Relaxed structures: Pnma MgB4(001) on Cmce Bi2TeO6(110)

2 cells of MgB4(001) on 1 of Bi2TeO6(110), with [100] along [001]; the film is strained by −1.0% and −1.7% in the plane and +1.3% along its normal. The learned potential PET-MAD placed the film on the substrate, for up to three pairs of terminations. DFT then relaxed up to 6 Å on each side of the interface, with the rest of the substrate held and the rest of the film rigid, and the same atoms of each slab alone.

The interface (96 B, 16 Bi, 24 Mg, 48 O and 8 Te atoms), relaxed in r2SCAN+rVV10:
192
Lattice="5.3732 0 0 0 8.6704 0 0 0 57.6" pbc="T T F"
O 2.069 2.258 7.241
Bi 0.202 5.498 8.237
O 2.377 4.639 8.584
O 1.411 7.132 8.717
O 4.197 7.064 8.809
Te 2.682 2.768 8.858
O 4.456 3.376 9.477
Bi 5.365 0.052 9.571
O 3.104 1.069 9.566
Bi 2.726 6.433 10.327
O 1.537 2.81 10.412
O 0.316 5.338 10.523
Te 5.364 3.627 11.285
O 1.328 8.023 11.275
O 4.079 8.047 11.296
O 4.959 1.91 11.869
Bi 2.761 0.972 12.095
O 3.84 4.432 12.204
O 1.137 3.815 12.813
Bi 0.07 7.273 12.991
O 2.293 6.258 13.284
O 4.03 0.208 13.841
Te 2.687 4.525 13.847
O 1.343 0.172 13.853
O 3.08 2.793 14.41
Bi 5.321 1.828 14.724
O 4.03 5.36 14.985
O 1.343 4.52 15.258
Bi 2.635 8.051 15.52
O 0.393 7.087 15.833
O 1.343 1.001 16.402
O 4.03 1.037 16.391
Te 0 5.354 16.396
O 4.98 3.622 16.96
Bi 2.739 2.657 17.273
O 4.03 6.189 17.535
O 1.343 5.349 17.808
Bi 0.052 0.21 18.069
O 2.293 7.916 18.383
O 4.03 1.866 18.94
Te 2.687 6.183 18.946
O 1.343 1.83 18.952
O 3.08 4.451 19.509
Bi 5.321 3.486 19.823
O 4.03 7.018 20.084
O 1.343 6.178 20.358
Bi 2.635 1.039 20.619
O 0.393 0.074 20.932
O 1.343 2.659 21.502
O 4.03 2.695 21.49
Te 0 7.012 21.496
O 4.98 5.28 22.059
Bi 2.687 4.27 22.361
O 3.917 7.862 22.492
O 1.257 7.057 23.037
Bi 0.004 1.693 23.081
O 2.206 0.969 23.413
O 3.966 3.409 24.001
Te 2.781 7.925 24.092
O 1.267 3.399 24.152
O 3.26 6.112 24.56
O 4.168 0.274 24.903
Bi 5.1 4.953 24.973
Bi 2.598 2.293 25.493
O 1.749 8.026 25.654
O 3.669 4.164 26.506
O 0.5 2.331 26.832
Te 0.116 0.423 27.293
Bi 2.639 6.072 27.264
O 4.4 7.15 27.594
Mg 4.594 3.272 28.072
O 3.863 1.226 28.222
O 0.278 4.874 28.423
B 1.282 0.457 29.273
B 3.077 0.671 29.335
Mg 5.093 6.639 29.312
B 1.203 4.787 29.455
B 2.978 4.794 29.519
B 2.12 7.805 29.799
B 1.946 1.818 29.978
B 1.996 3.447 30.012
B 2.033 6.17 30
B 3.492 8.331 30.853
B 3.401 1.319 30.953
B 3.418 3.965 30.975
B 3.446 5.645 30.967
Mg 0.289 0.602 31.344
Mg 0.274 4.586 31.51
B 2.457 7.03 31.503
B 2.389 2.637 31.566
B 4.2 2.632 31.632
B 4.263 6.999 31.586
B 1.528 2.674 33.037
B 1.547 7.022 32.992
Mg 3.024 0.469 33.1
B 5.086 2.658 33.109
Mg 3.006 4.868 33.15
B 5.104 7.01 33.082
B 0.752 1.334 33.702
B 0.756 4.008 33.721
B 0.753 5.676 33.683
B 0.752 8.352 33.677
B 4.699 1.846 34.669
B 4.704 3.506 34.67
B 4.699 6.181 34.669
B 4.704 7.841 34.67
Mg 2.426 2.696 35.212
Mg 2.426 7.031 35.212
B 0.377 0.497 35.264
B 0.377 4.832 35.264
B 3.936 0.503 35.355
B 3.936 4.838 35.355
B 1.249 0.504 36.759
B 3.063 0.497 36.849
B 1.249 4.839 36.759
B 3.063 4.832 36.849
Mg 5.113 2.693 36.901
Mg 5.113 7.028 36.901
B 2.011 1.846 37.447
B 2.016 3.506 37.446
B 2.011 6.181 37.447
B 2.016 7.842 37.446
B 3.456 1.345 38.415
B 3.447 4.02 38.416
B 3.456 5.68 38.415
B 3.447 8.355 38.416
Mg 0.347 0.51 38.958
B 2.404 2.692 39.011
Mg 0.347 4.845 38.958
B 2.404 7.028 39.011
B 4.217 2.686 39.101
B 4.217 7.021 39.101
B 1.53 2.684 40.506
B 1.53 7.019 40.506
Mg 3.036 0.501 40.647
B 5.09 2.694 40.597
Mg 3.036 4.837 40.647
B 5.09 7.029 40.597
B 0.768 1.344 41.191
B 0.76 4.019 41.19
B 0.768 5.679 41.191
B 0.76 8.354 41.19
B 4.699 1.846 42.162
B 4.704 3.506 42.162
B 4.699 6.181 42.162
B 4.704 7.841 42.162
Mg 2.426 2.696 42.704
Mg 2.426 7.031 42.704
B 0.377 0.497 42.757
B 3.936 0.503 42.847
B 0.377 4.832 42.757
B 3.936 4.838 42.847
B 1.249 0.504 44.252
B 3.063 0.497 44.341
B 1.249 4.839 44.252
B 3.063 4.832 44.341
Mg 5.113 2.693 44.393
Mg 5.113 7.028 44.393
B 2.011 1.846 44.939
B 2.016 3.506 44.938
B 2.011 6.181 44.939
B 2.016 7.842 44.938
B 3.45 1.337 45.905
B 3.45 4.011 45.907
B 3.45 5.673 45.905
B 3.45 8.347 45.907
Mg 0.352 0.525 46.447
Mg 0.352 4.86 46.447
B 2.407 2.672 46.513
B 2.407 7.008 46.513
B 4.219 2.674 46.597
B 4.219 7.009 46.597
B 1.55 2.674 48.023
B 1.55 7.01 48.023
Mg 3.021 0.511 48.134
B 5.106 2.672 48.063
Mg 3.021 4.846 48.134
B 5.106 7.007 48.063
B 0.765 1.348 48.694
B 0.761 4.001 48.693
B 0.765 5.683 48.694
B 0.761 8.337 48.693
B 4.667 1.864 49.691
B 4.666 3.484 49.687
B 4.667 6.199 49.691
B 4.666 7.819 49.687
B 0.17 0.505 50.042
B 0.17 4.84 50.042
B 3.828 0.505 50.277
Mg 2.488 2.683 50.329
B 3.828 4.84 50.277
Mg 2.488 7.018 50.329

The strained slab of Pnma MgB4(001) alone (96 B and 24 Mg atoms), relaxed in r2SCAN+rVV10:
120
Lattice="5.3732 0 0 0 8.6704 0 0 0 34.56" pbc="T T F"
B 1.207 0.492 6.806
Mg 5.176 2.66 6.77
B 1.206 4.827 6.806
Mg 5.176 6.996 6.77
B 2.885 0.491 7.026
B 2.885 4.827 7.027
B 2.002 1.854 7.389
B 2.002 3.465 7.389
B 2.002 6.189 7.389
B 2.002 7.8 7.389
B 3.476 1.327 8.411
B 3.475 3.992 8.414
B 3.476 5.663 8.411
B 3.475 8.327 8.413
Mg 0.34 0.494 8.942
Mg 0.34 4.829 8.942
B 2.478 2.659 9.032
B 2.478 6.994 9.033
B 4.274 2.659 9.061
B 4.274 6.995 9.061
B 1.574 2.658 10.503
B 1.573 6.994 10.503
Mg 3.046 0.505 10.634
B 5.139 2.658 10.568
Mg 3.046 4.84 10.634
B 5.139 6.993 10.569
B 0.786 1.322 11.178
B 0.787 3.997 11.175
B 0.786 5.657 11.178
B 0.787 8.332 11.175
B 4.723 1.831 12.146
B 4.729 3.491 12.147
B 4.723 6.166 12.146
B 4.729 7.826 12.147
B 0.402 0.482 12.741
Mg 2.45 2.681 12.689
B 0.402 4.817 12.741
Mg 2.45 7.016 12.689
B 3.961 0.488 12.831
B 3.961 4.824 12.831
B 1.274 0.489 14.236
B 1.274 4.824 14.236
B 3.088 0.482 14.326
B 3.088 4.817 14.326
Mg 5.138 2.678 14.377
Mg 5.138 7.013 14.377
B 2.035 1.831 14.923
B 2.04 3.492 14.923
B 2.035 6.166 14.923
B 2.04 7.827 14.923
B 3.481 1.33 15.891
B 3.472 4.005 15.892
B 3.481 5.665 15.891
B 3.472 8.34 15.892
Mg 0.371 0.495 16.435
Mg 0.371 4.83 16.435
B 2.428 2.678 16.488
B 2.428 7.013 16.488
B 4.242 2.671 16.578
B 4.242 7.007 16.578
B 1.555 2.669 17.983
B 1.555 7.004 17.983
Mg 3.061 0.487 18.124
B 5.114 2.679 18.073
Mg 3.061 4.822 18.124
B 5.114 7.014 18.073
B 0.793 1.329 18.667
B 0.784 4.004 18.667
B 0.793 5.664 18.667
B 0.784 8.339 18.667
B 4.723 1.831 19.638
B 4.729 3.491 19.639
B 4.723 6.166 19.638
B 4.729 7.826 19.639
B 0.402 0.482 20.233
Mg 2.45 2.681 20.181
B 0.402 4.817 20.233
Mg 2.45 7.016 20.181
B 3.961 0.488 20.324
B 3.961 4.824 20.324
B 1.274 0.489 21.728
B 1.274 4.824 21.728
B 3.088 0.482 21.818
B 3.088 4.817 21.818
Mg 5.138 2.678 21.869
Mg 5.138 7.013 21.869
B 2.035 1.831 22.416
B 2.04 3.492 22.415
B 2.035 6.166 22.416
B 2.04 7.827 22.415
B 3.474 1.323 23.381
B 3.475 3.997 23.384
B 3.474 5.658 23.381
B 3.475 8.332 23.384
Mg 0.376 0.51 23.923
Mg 0.376 4.845 23.923
B 2.432 2.658 23.99
B 2.432 6.993 23.99
B 4.244 2.659 24.073
B 4.244 6.994 24.073
B 1.575 2.66 25.5
B 5.131 2.657 25.54
B 1.575 6.995 25.5
B 5.131 6.992 25.54
Mg 3.046 0.496 25.61
Mg 3.046 4.832 25.61
B 0.79 1.333 26.171
B 0.786 3.987 26.17
B 0.79 5.668 26.171
B 0.786 8.322 26.17
B 4.692 1.849 27.167
B 4.691 3.469 27.163
B 4.692 6.184 27.167
B 4.691 7.804 27.163
B 0.195 0.49 27.518
B 0.195 4.825 27.518
B 3.853 0.49 27.753
Mg 2.513 2.668 27.806
B 3.853 4.826 27.753
Mg 2.513 7.003 27.806

The interface (96 B, 16 Bi, 24 Mg, 48 O and 8 Te atoms), relaxed in r2SCAN+rVV10:
192
Lattice="5.3732 0 0 0 8.6704 0 0 0 56" pbc="T T F"
O 3.793 2.498 6.623
Bi 0.046 5.441 7.434
O 2.167 4.553 7.47
O 1.271 7.09 7.868
Te 2.697 2.815 8.037
O 4.05 7.051 7.974
Bi 5.258 0.024 8.719
O 2.835 1.089 8.784
O 0.895 2.756 8.99
O 3.68 3.693 9.413
Bi 2.614 6.435 9.504
O 0.282 5.318 9.657
O 1.255 8.027 10.432
Te 5.331 3.627 10.49
O 3.987 8.032 10.469
O 4.993 1.924 11.169
Bi 2.712 0.974 11.294
O 1.556 3.71 11.612
O 4.268 4.586 11.78
Bi 0.028 7.266 12.169
O 2.293 6.258 12.463
O 1.343 0.172 13.032
O 4.03 0.208 13.021
Te 2.687 4.525 13.026
O 3.08 2.793 13.59
Bi 5.321 1.828 13.903
O 4.03 5.36 14.165
O 1.343 4.52 14.438
Bi 2.635 8.051 14.699
O 0.393 7.087 15.013
O 1.343 1.001 15.582
O 4.03 1.037 15.57
Te 0 5.354 15.576
O 4.98 3.622 16.139
Bi 2.739 2.657 16.453
O 4.03 6.189 16.714
O 1.343 5.349 16.987
Bi 0.052 0.21 17.249
O 2.293 7.916 17.562
O 1.343 1.83 18.132
O 4.03 1.866 18.12
Te 2.687 6.183 18.126
O 3.08 4.451 18.689
Bi 5.321 3.486 19.003
O 4.03 7.018 19.264
O 1.343 6.178 19.537
Bi 2.635 1.039 19.798
O 0.393 0.074 20.112
O 1.343 2.659 20.681
O 4.03 2.695 20.669
Te 0 7.012 20.675
O 4.98 5.28 21.239
Bi 2.742 4.336 21.567
O 4.108 7.859 21.926
O 1.409 7.048 22.032
Bi 0.041 1.815 22.258
O 2.374 0.946 22.707
O 1.304 3.414 23.188
O 4.005 3.461 23.188
Te 2.67 7.845 23.307
O 3.018 6.03 23.725
Bi 5.316 5.089 24.109
O 1.182 7.976 24.574
O 3.893 8.576 24.684
Bi 2.613 2.57 24.759
O 1.357 4.179 25.644
O 4.053 4.18 25.719
O 0.429 1.68 25.751
Te 5.353 8.514 26.102
Bi 2.668 5.797 26.352
O 5.319 6.56 26.356
Mg 0.059 3.282 26.874
O 1.55 8.209 27.399
B 4.219 0.202 28.152
B 2.461 0.086 28.37
Mg 0.494 6.602 28.351
B 4.323 4.604 28.52
B 2.563 4.71 28.491
B 3.441 1.584 28.662
B 3.467 3.222 28.725
B 3.631 7.573 29.005
B 3.66 5.931 29.116
B 2.167 1.08 29.862
B 2.152 3.751 29.925
B 2.172 5.426 30.013
B 2.232 8.093 30
Mg 5.253 0.538 30.273
B 3.262 2.41 30.388
Mg 5.355 4.362 30.491
B 1.436 2.409 30.587
B 3.243 6.768 30.618
B 1.408 6.767 30.652
B 4.151 2.404 31.939
Mg 2.603 0.263 32.129
B 0.593 2.402 32.11
B 4.127 6.746 32.065
B 0.554 6.751 32.126
Mg 2.643 4.606 32.154
B 4.908 1.068 32.677
B 4.898 3.739 32.702
B 4.91 5.406 32.715
B 4.91 8.088 32.699
B 0.96 1.582 33.68
B 0.955 3.241 33.681
B 0.96 5.917 33.68
B 0.955 7.577 33.681
Mg 3.233 2.432 34.223
Mg 3.233 6.767 34.223
B 5.282 0.233 34.275
B 5.282 4.568 34.275
B 1.723 0.239 34.365
B 1.723 4.574 34.365
B 4.41 0.24 35.77
B 4.41 4.575 35.77
B 2.595 0.233 35.86
Mg 0.546 2.429 35.911
B 2.595 4.568 35.86
Mg 0.546 6.764 35.911
B 3.648 1.582 36.457
B 3.643 3.242 36.457
B 3.648 5.917 36.457
B 3.643 7.578 36.457
B 2.203 1.081 37.425
B 2.212 3.756 37.426
B 2.203 5.416 37.425
B 2.212 8.091 37.426
Mg 5.312 0.246 37.969
B 3.255 2.428 38.022
Mg 5.312 4.581 37.969
B 3.255 6.764 38.022
B 1.442 2.422 38.112
B 1.442 6.757 38.112
B 4.129 2.42 39.517
B 4.129 6.755 39.517
B 0.569 2.43 39.607
B 0.569 6.765 39.607
Mg 2.623 0.237 39.658
Mg 2.623 4.573 39.658
B 4.891 1.08 40.201
B 4.899 3.755 40.201
B 4.891 5.415 40.201
B 4.899 8.09 40.201
B 0.96 1.582 41.172
B 0.955 3.241 41.173
B 0.96 5.917 41.172
B 0.955 7.577 41.173
Mg 3.233 2.432 41.715
Mg 3.233 6.767 41.715
B 5.282 0.233 41.767
B 5.282 4.568 41.767
B 1.723 0.239 41.858
B 1.723 4.574 41.858
B 4.41 0.24 43.262
B 4.41 4.575 43.262
B 2.595 0.233 43.352
Mg 0.546 2.429 43.404
B 2.595 4.568 43.352
Mg 0.546 6.764 43.404
B 3.648 1.582 43.95
B 3.643 3.242 43.949
B 3.648 5.917 43.95
B 3.643 7.578 43.949
B 2.209 1.073 44.915
B 2.209 3.747 44.918
B 2.209 5.409 44.915
B 2.209 8.083 44.918
Mg 5.307 0.261 45.457
B 3.252 2.408 45.524
Mg 5.307 4.596 45.457
B 3.252 6.744 45.524
B 1.44 2.41 45.607
B 1.44 6.745 45.607
B 4.109 2.41 47.034
B 4.109 6.745 47.034
Mg 2.638 0.247 47.144
B 0.552 2.408 47.074
Mg 2.638 4.582 47.144
B 0.552 6.743 47.074
B 4.894 1.084 47.705
B 4.898 3.737 47.704
B 4.894 5.419 47.705
B 4.898 8.073 47.704
B 0.992 1.6 48.701
B 0.992 3.22 48.697
B 0.992 5.935 48.701
B 0.992 7.555 48.697
B 0.116 0.241 49.052
B 0.116 4.576 49.052
B 1.83 0.241 49.287
Mg 3.171 2.419 49.34
B 1.83 4.576 49.287
Mg 3.171 6.754 49.34

The interface (96 B, 16 Bi, 24 Mg, 48 O and 8 Te atoms), relaxed in r2SCAN+rVV10:
192
Lattice="5.3732 0 0 0 8.6704 0 0 0 57.6" pbc="T T F"
O 2.069 2.258 7.113
Bi 0.202 5.498 8.109
O 2.377 4.639 8.457
O 1.411 7.132 8.59
Te 2.682 2.768 8.731
O 4.197 7.064 8.682
O 4.456 3.376 9.35
Bi 5.365 0.052 9.444
O 3.104 1.069 9.439
Bi 2.726 6.433 10.2
O 1.537 2.81 10.284
O 0.316 5.338 10.396
O 1.328 8.023 11.148
Te 5.364 3.627 11.158
O 4.079 8.047 11.169
O 4.959 1.91 11.742
Bi 2.761 0.972 11.968
O 3.84 4.432 12.076
O 1.137 3.815 12.686
Bi 0.07 7.273 12.864
O 2.293 6.258 13.156
O 1.343 0.172 13.726
O 4.03 0.208 13.714
Te 2.687 4.525 13.72
O 3.08 2.793 14.283
Bi 5.321 1.828 14.597
O 4.03 5.36 14.858
O 1.343 4.52 15.131
Bi 2.635 8.051 15.392
O 0.393 7.087 15.706
O 1.343 1.001 16.275
O 4.03 1.037 16.263
Te 0 5.354 16.269
O 4.98 3.622 16.833
Bi 2.739 2.657 17.146
O 4.03 6.189 17.407
O 1.343 5.349 17.681
Bi 0.052 0.21 17.942
O 2.293 7.916 18.256
O 1.343 1.83 18.825
O 4.03 1.866 18.813
Te 2.687 6.183 18.819
O 3.08 4.451 19.382
Bi 5.321 3.486 19.696
O 4.03 7.018 19.957
O 1.343 6.178 20.23
Bi 2.635 1.039 20.492
O 0.393 0.074 20.805
O 1.343 2.659 21.374
O 4.03 2.695 21.363
Te 0 7.012 21.369
O 4.98 5.28 21.932
Bi 2.744 4.337 22.228
O 1.447 7.003 22.696
O 4.155 7.857 22.673
Bi 0.047 1.883 23.017
O 2.342 0.899 23.411
O 1.339 3.489 23.875
O 4.007 3.505 23.882
Te 2.667 7.808 23.952
O 3.014 6.062 24.51
Bi 5.351 5.072 24.893
O 1.121 7.833 25.235
O 3.759 8.568 25.431
Bi 2.636 2.674 25.49
O 0.238 1.793 25.933
O 1.347 4.189 26.429
O 4.067 4.182 26.443
Te 5.345 8.625 26.539
Bi 2.77 5.87 27.238
O 5.012 6.685 27.192
Mg 0.03 3.133 27.535
O 3.801 2.265 28.582
B 2.499 2.924 29.045
B 2.447 4.56 29.209
Mg 5.24 6.983 29.175
B 2.102 0.12 29.459
B 2.331 7.253 29.472
B 3.443 1.568 29.781
B 1.676 1.664 29.757
B 3.312 5.88 29.888
B 1.608 5.768 29.963
B 4.35 1.443 31.203
B 0.755 1.501 31.272
Mg 2.767 3.676 31.348
B 4.31 5.828 31.276
B 0.691 5.782 31.372
Mg 2.931 7.987 31.526
B 5.149 0.12 31.861
B 5.091 2.822 31.86
B 5.056 4.453 31.927
B 5.118 7.156 31.938
B 1.149 0.645 32.88
B 1.125 2.302 32.883
B 1.095 4.969 32.923
B 1.12 6.637 32.92
Mg 3.442 1.534 33.428
B 0.101 3.632 33.508
Mg 3.398 5.763 33.452
B 0.117 7.991 33.508
B 1.903 3.639 33.584
B 1.909 7.969 33.605
B 4.596 3.644 34.995
B 4.596 7.979 34.995
Mg 0.729 1.492 35.136
B 2.782 3.634 35.086
Mg 0.729 5.827 35.136
B 2.782 7.969 35.086
B 3.834 0.649 35.68
B 3.826 2.309 35.679
B 3.834 4.984 35.68
B 3.826 6.645 35.679
B 2.391 0.147 36.651
B 2.397 2.823 36.651
B 2.391 4.482 36.651
B 2.397 7.158 36.651
B 3.443 1.496 37.246
Mg 0.118 3.632 37.193
B 3.443 5.831 37.246
Mg 0.118 7.968 37.193
B 1.629 1.49 37.336
B 1.629 5.825 37.336
B 4.315 1.489 38.741
B 4.315 5.824 38.741
B 0.756 1.496 38.83
B 0.756 5.831 38.83
Mg 2.805 3.635 38.882
Mg 2.805 7.97 38.882
B 5.077 0.147 39.428
B 5.082 2.822 39.427
B 5.077 4.482 39.428
B 5.082 7.157 39.427
B 1.149 0.648 40.396
B 1.139 2.309 40.397
B 1.149 4.983 40.396
B 1.139 6.644 40.397
Mg 3.413 1.483 40.94
Mg 3.413 5.818 40.94
B 0.096 3.636 40.992
B 0.096 7.971 40.992
B 1.909 3.642 41.083
B 1.909 7.977 41.083
B 4.596 3.644 42.487
B 4.596 7.979 42.487
Mg 0.729 1.492 42.629
B 2.782 3.634 42.578
Mg 0.729 5.827 42.629
B 2.782 7.969 42.578
B 3.834 0.649 43.172
B 3.826 2.309 43.171
B 3.834 4.984 43.172
B 3.826 6.645 43.171
B 2.391 0.147 44.143
B 2.397 2.823 44.144
B 2.391 4.482 44.143
B 2.397 7.158 44.144
B 3.443 1.496 44.738
Mg 0.118 3.632 44.686
B 3.443 5.831 44.738
Mg 0.118 7.968 44.686
B 1.629 1.49 44.828
B 1.629 5.825 44.828
B 4.327 1.492 46.222
B 4.327 5.828 46.222
B 0.756 1.491 46.324
B 0.756 5.826 46.324
Mg 2.789 3.657 46.394
Mg 2.789 7.992 46.394
B 5.082 0.152 46.934
B 5.082 2.83 46.936
B 5.082 4.487 46.934
B 5.082 7.165 46.936
B 1.127 0.662 47.906
B 1.127 2.321 47.905
B 1.127 4.997 47.906
B 1.127 6.656 47.905
Mg 3.387 1.484 48.353
Mg 3.387 5.819 48.353
B 0.121 3.659 48.519
B 0.121 7.994 48.519
B 1.903 3.658 48.611
B 1.903 7.994 48.611
B 2.886 3.662 50.001
B 4.625 3.658 50.025
B 2.886 7.997 50.001
B 4.625 7.993 50.025
Mg 0.803 1.487 50.221
Mg 0.803 5.822 50.221
B 3.779 0.704 50.522
B 3.781 2.28 50.52
B 3.779 5.04 50.522
B 3.781 6.615 50.52

The strained slab of Pnma MgB4(001) alone (96 B and 24 Mg atoms), relaxed in r2SCAN+rVV10:
120
Lattice="5.3732 0 0 0 8.6704 0 0 0 34.56" pbc="T T F"
B 2.315 0.083 6.747
B 2.316 2.822 6.746
B 2.312 4.417 6.748
B 2.312 7.158 6.748
Mg 0.069 3.613 6.907
Mg 0.069 7.962 6.907
B 1.437 1.452 7.069
B 1.434 5.788 7.066
B 3.188 1.452 7.295
B 3.183 5.788 7.298
B 4.261 1.452 8.638
B 4.261 5.787 8.637
B 0.656 1.452 8.674
B 0.655 5.787 8.674
Mg 2.857 3.617 8.83
Mg 2.857 7.955 8.83
B 5.068 0.109 9.293
B 5.068 2.796 9.293
B 5.068 4.444 9.292
B 5.068 7.131 9.292
B 1.104 0.621 10.258
B 1.104 2.284 10.257
B 1.103 4.956 10.258
B 1.104 6.619 10.256
Mg 3.376 1.447 10.827
Mg 3.376 5.783 10.826
B 0.087 3.621 10.874
B 0.087 7.957 10.874
B 1.88 3.62 10.96
B 1.88 7.955 10.96
B 4.571 3.626 12.364
B 4.571 7.962 12.364
Mg 0.704 1.474 12.505
B 2.758 3.616 12.454
Mg 0.704 5.809 12.505
B 2.758 7.951 12.454
B 3.809 0.631 13.048
B 3.801 2.291 13.048
B 3.809 4.966 13.048
B 3.801 6.627 13.048
B 2.367 0.129 14.02
B 2.373 2.805 14.02
B 2.367 4.464 14.02
B 2.373 7.14 14.02
B 3.418 1.478 14.614
Mg 0.094 3.614 14.562
B 3.418 5.813 14.614
Mg 0.094 7.949 14.562
B 1.604 1.472 14.705
B 1.604 5.807 14.705
B 4.291 1.471 16.109
B 4.291 5.806 16.109
B 0.732 1.478 16.199
B 0.732 5.813 16.199
Mg 2.781 3.617 16.25
Mg 2.781 7.952 16.25
B 5.052 0.129 16.797
B 5.057 2.804 16.796
B 5.052 4.464 16.797
B 5.057 7.139 16.796
B 1.124 0.63 17.765
B 1.115 2.291 17.765
B 1.124 4.965 17.765
B 1.115 6.626 17.765
Mg 3.388 1.465 18.308
Mg 3.388 5.8 18.308
B 0.072 3.618 18.361
B 0.072 7.953 18.361
B 1.885 3.624 18.451
B 1.885 7.959 18.451
B 2.758 3.616 19.946
B 4.571 3.626 19.856
B 2.758 7.951 19.946
B 4.571 7.962 19.856
Mg 0.704 1.474 19.997
Mg 0.704 5.809 19.997
B 3.809 0.631 20.541
B 3.801 2.291 20.54
B 3.809 4.966 20.541
B 3.801 6.627 20.54
B 2.367 0.129 21.512
B 2.373 2.805 21.512
B 2.367 4.464 21.512
B 2.373 7.14 21.512
B 3.418 1.478 22.106
Mg 0.094 3.614 22.054
B 3.418 5.813 22.106
Mg 0.094 7.949 22.054
B 1.604 1.472 22.197
B 1.604 5.807 22.197
B 4.303 1.474 23.591
B 4.303 5.81 23.591
B 0.731 1.473 23.693
B 0.731 5.808 23.693
Mg 2.765 3.639 23.762
Mg 2.765 7.974 23.762
B 5.058 0.134 24.302
B 5.058 2.812 24.304
B 5.058 4.47 24.302
B 5.058 7.147 24.304
B 1.103 0.644 25.274
B 1.103 2.303 25.274
B 1.103 4.979 25.274
B 1.103 6.638 25.274
Mg 3.363 1.466 25.722
Mg 3.363 5.801 25.722
B 0.096 3.641 25.888
B 0.096 7.976 25.888
B 1.878 3.64 25.98
B 1.878 7.976 25.98
B 2.861 3.644 27.37
B 4.6 3.64 27.394
B 2.861 7.979 27.37
B 4.6 7.975 27.394
Mg 0.779 1.469 27.59
Mg 0.779 5.804 27.59
B 3.755 0.686 27.891
B 3.757 2.262 27.889
B 3.755 5.022 27.891
B 3.757 6.597 27.889
